Relaxed point defects in AuBaBK2O3 (P63/mmc)

Each is one defect in a periodic cell, named by the atoms that it adds and removes. Nearby atoms may have rearranged, and its site needn't be the most stable one. Unless it was free, the lattice is the bulk crystal's, which may come from another functional.

One interstitial H atom (Au6B6Ba6HK12O18, charge +1), relaxed in r2SCAN:
49
Lattice="8.3529 4.8226 0 0 9.6451 0 0 0 13.5531" pbc="T T T"
Au 2.777 4.862 0.027
K 8.335 11.266 1.258
K 2.714 1.655 1.357
K 5.581 6.44 1.412
O 1.155 2.672 3.225
Ba 8.315 14.369 3.231
O 5.601 4.532 3.33
O 1.515 7.25 3.264
O 3.921 7.313 3.332
B 2.702 7.97 3.295
O 2.675 9.365 3.292
Ba 5.32 9.636 3.283
O 4.357 12.13 3.326
O 6.769 12.067 3.273
B 5.579 12.785 3.31
Ba 2.916 4.809 3.405
O 7.092 7.484 3.384
B 8.329 7.87 3.75
O 0.082 3.958 4.899
K 2.697 1.653 5.24
K 5.553 6.404 5.283
H 7.566 8.868 5.344
K 0.042 6.626 5.385
Au 0.012 0.094 6.612
Au 5.624 9.66 6.611
Au 2.914 4.891 6.748
K 0.122 3.291 8.186
K 5.586 3.279 8.224
K 2.865 8.031 8.226
O 6.819 7.152 9.955
Ba 0.052 9.674 10.028
O 2.836 9.893 10.035
O 7.205 11.972 10.028
O 1.638 2.323 10.111
O 0.048 5.074 10.132
O 5.628 5.076 10.138
B 0.05 6.457 10.079
B 5.625 6.46 10.079
O 1.25 7.149 10.075
O 4.428 7.152 10.145
Ba 5.626 9.667 10.057
B 2.837 11.277 10.079
O 4.036 11.969 10.092
Ba 2.84 4.849 10.158
K 8.35 8.023 11.924
K 2.812 8.091 11.947
K 5.631 12.86 11.946
Au 5.581 9.651 13.504
Au 8.342 14.459 13.463

One interstitial H atom (Au6B6Ba6HK12O18, charge -1), loosely relaxed in r2SCAN:
49
Lattice="8.3529 4.8226 0 0 9.6451 0 0 0 13.5531" pbc="T T T"
Au 2.863 4.863 0.014
Au 8.332 4.883 0.001
Au 5.508 9.701 0.041
H 0.036 1.736 0.812
K 8.336 11.339 1.515
K 2.696 1.716 1.577
K 5.666 6.546 1.579
Ba 8.345 4.927 3.347
O 5.551 4.667 3.402
Ba 2.772 4.891 3.407
B 2.793 8.103 3.445
O 2.799 9.489 3.423
O 8.352 9.504 3.413
Ba 5.57 9.708 3.425
O 4.358 2.594 3.463
B 5.559 3.284 3.453
O 1.595 7.411 3.454
O 3.997 7.414 3.467
O 6.755 12.238 3.496
B 8.349 8.126 3.59
O 1.198 2.618 3.698
O 7.15 7.435 3.669
K 0.011 6.496 5.329
K 5.533 6.436 5.365
K 2.814 11.257 5.367
Au 0.003 0.018 6.798
Au 2.766 4.846 6.807
Au 5.582 9.653 6.818
K 5.544 3.224 8.242
K 8.343 8.014 8.297
K 2.81 8.052 8.263
O 1.203 7.092 10.014
O 7.154 11.911 9.992
O 1.599 2.285 10.122
O 5.556 5.037 10.118
B 0.002 6.403 10.059
B 5.562 6.42 10.147
B 2.795 11.242 10.144
O 3.995 11.929 10.149
Ba 2.788 4.798 10.19
O 0.001 5.022 10.175
O 4.361 7.109 10.167
O 6.759 7.112 10.153
Ba 5.567 9.631 10.21
O 2.799 9.86 10.163
Ba 8.35 14.405 10.224
K 2.695 8.008 12.046
K 5.655 12.841 12.038
K 0.017 3.194 12.092

One interstitial H atom (Au6B6Ba6HK12O18, atomic moments summing to 0.5 μB), loosely relaxed in r2SCAN:
49
Lattice="8.3529 4.8226 0 0 9.6451 0 0 0 13.5531" pbc="T T T"
Au 2.816 4.864 0.029
Au 8.345 4.855 0.042
Au 5.546 9.692 0.036
H 0.017 1.569 0.731
K 2.788 1.693 1.588
K 5.567 6.518 1.587
K 8.348 11.276 1.558
B 5.575 3.271 3.438
O 5.567 4.656 3.41
Ba 2.775 4.877 3.428
Ba 8.349 4.882 3.449
O 1.579 7.402 3.424
B 2.778 8.093 3.438
O 2.783 9.478 3.419
O 8.351 9.476 3.429
Ba 5.571 9.7 3.436
O 6.773 12.224 3.435
O 1.197 2.576 3.522
O 4.374 2.581 3.47
B 0 3.27 3.49
O 3.978 7.403 3.471
O 7.155 7.398 3.518
K 2.794 1.639 5.34
K 0.002 6.483 5.312
K 5.558 6.458 5.341
Au 0.001 0.025 6.813
Au 2.78 4.86 6.806
Au 5.573 9.677 6.811
K 5.56 3.236 8.276
K 8.349 8.042 8.29
K 2.793 8.063 8.281
O 3.981 2.303 10.146
O 0.001 5.054 10.148
B 0.001 6.438 10.135
O 1.2 7.132 10.133
O 4.374 7.128 10.149
O 7.156 11.953 10.128
Ba 0.001 0 10.168
B 2.781 1.613 10.172
O 1.582 2.304 10.174
Ba 2.787 4.831 10.179
O 5.572 5.051 10.182
B 5.573 6.436 10.172
O 6.772 7.127 10.188
Ba 5.574 9.653 10.186
O 2.783 9.873 10.196
K 0.007 3.266 12.036
K 2.788 8.019 12.033
K 5.564 12.846 12.031
